Relaxed crystal structures

Ag3SbTe3 (Pnma), relaxed in r2SCAN+rVV10:
{"group": "Pnma", "cell": {"a": 9.049, "b": 11.723, "c": 7.528}, "sites": [["Ag", "8d", 0.0744, 0.0378, 0.8045], ["Ag", "4c", 0.1227, 0.25, 0.6047], ["Sb", "4c", 0.2471, 0.25, 0.133], ["Te", "4c", -0.0126, 0.25, 0.9322], ["Te", "8d", 0.161, 0.0682, 0.3619]]}

Nb3Sb3Te4 (I-42m), relaxed in r2SCAN+rVV10:
{"group": "I-42m", "cell": {"a": 9.76, "c": 10.015}, "sites": [["Nb", "8f", 0.3431, 0, 0], ["Nb", "4e", 0, 0, 0.3439], ["Sb", "8i", 0.168, 0.168, 0.1711], ["Sb", "4d", 0, 0.5, 0.25], ["Te", "8i", 0.3395, 0.3395, 0.3402], ["Te", "8g", 0.2507, 0, 0.5]]}
